Relaxed structures: InAs0.25P0.75/Al0.25Ga0.75Sb on Al0.25Ga0.75Sb(110)

Each layer is strained to the substrate's lattice, and an alloy is one quasirandom cell.

A superlattice of the two layers (Al8As8Ga24In32P24Sb32), relaxed in r2SCAN:
128
Lattice="8.6592 0 0 0 12.246 0 0 0 33.7913" pbc="T T T"
As 2.172 4.513 1
P 6.485 4.507 0.994
As 2.175 10.604 0.985
P 6.483 10.597 1.007
In 8.613 12.079 1.026
In 4.377 6.014 1.051
In 8.61 5.999 1.064
In 4.375 12.123 1.075
In 2.165 8.937 3.046
P 4.355 1.428 3.127
As 8.641 1.435 3.116
In 2.213 2.901 3.101
In 6.453 2.956 3.065
P 4.353 7.523 3.126
P 8.636 7.524 3.127
In 6.493 9.023 3.074
P 2.172 4.482 5.14
P 6.489 4.487 5.138
As 2.172 10.587 5.118
P 6.487 10.584 5.135
In 8.653 5.949 5.17
In 4.337 5.957 5.176
In 4.381 12.109 5.174
In 8.609 12.075 5.204
P 4.351 1.427 7.218
P 8.639 1.424 7.217
In 2.165 2.87 7.159
In 6.494 2.922 7.189
P 4.351 7.527 7.212
P 8.638 7.525 7.213
In 2.17 8.948 7.186
In 6.489 9.024 7.186
As 2.171 4.493 9.249
P 6.488 4.487 9.242
As 2.173 10.591 9.25
P 6.487 10.585 9.246
In 8.614 12.086 9.249
In 4.38 6 9.277
In 8.609 5.991 9.283
In 4.376 12.121 9.281
In 6.454 2.961 11.309
In 2.165 8.947 11.314
In 6.495 9.037 11.315
P 4.357 1.422 11.352
As 8.64 1.427 11.362
In 2.214 2.9 11.351
P 4.354 7.525 11.355
P 8.635 7.524 11.354
P 2.175 4.489 13.373
P 6.487 4.493 13.369
In 8.657 5.945 13.406
In 4.334 5.96 13.416
As 2.175 10.587 13.38
P 6.485 10.582 13.375
In 4.378 12.105 13.412
In 8.613 12.063 13.458
In 2.171 2.91 15.401
In 6.489 2.917 15.399
In 6.489 9.006 15.407
P 4.337 1.444 15.456
P 8.652 1.455 15.462
P 4.336 7.537 15.467
P 8.653 7.539 15.454
In 2.17 8.976 15.459
Ga 4.336 0.134 17.44
Al 8.655 0.157 17.434
Ga 4.338 6.26 17.46
Ga 8.652 6.266 17.451
Sb 2.163 4.731 17.565
Sb 6.496 4.721 17.568
Sb 6.494 10.834 17.558
Sb 2.166 10.851 17.565
Sb 4.329 1.644 19.649
Sb 0.001 1.649 19.662
Al 2.165 3.197 19.73
Al 6.494 3.192 19.735
Sb 4.335 7.782 19.658
Sb 8.652 7.784 19.653
Al 2.166 9.33 19.733
Ga 6.492 9.323 19.73
Ga 4.331 0.138 21.84
Ga 8.657 0.139 21.844
Ga 4.332 6.268 21.84
Ga 8.656 6.268 21.839
Sb 2.167 4.741 21.891
Sb 6.491 4.738 21.895
Sb 2.165 10.86 21.902
Sb 6.494 10.852 21.89
Sb 4.332 1.672 24.009
Sb 8.655 1.681 24.002
Ga 2.166 3.206 24.044
Ga 6.491 3.209 24.05
Sb 4.33 7.794 24.006
Sb 8.658 7.798 24.008
Ga 2.168 9.319 24.046
Ga 6.49 9.32 24.049
Ga 4.332 0.13 26.167
Al 8.656 0.132 26.169
Sb 2.164 4.736 26.205
Sb 6.494 4.732 26.212
Ga 4.332 6.262 26.166
Ga 8.655 6.263 26.167
Sb 2.171 10.848 26.201
Sb 6.486 10.836 26.22
Sb 0.001 1.662 28.342
Sb 4.327 1.653 28.34
Sb 4.332 7.774 28.344
Sb 8.652 7.781 28.343
Al 2.166 3.204 28.389
Al 6.492 3.196 28.396
Al 2.167 9.321 28.383
Ga 6.488 9.309 28.4
Ga 4.337 0.137 30.508
Ga 8.65 0.143 30.504
Ga 4.338 6.254 30.507
Ga 8.65 6.264 30.512
Sb 2.163 4.731 30.577
Sb 6.495 4.722 30.586
Sb 6.495 10.846 30.571
Sb 2.162 10.86 30.561
Sb 4.345 1.658 32.67
Sb 8.641 1.658 32.662
Ga 2.165 3.171 32.739
Sb 4.344 7.789 32.65
Sb 8.642 7.789 32.666
Ga 2.168 9.296 32.709
Ga 6.492 3.221 32.788
Ga 6.488 9.345 32.776
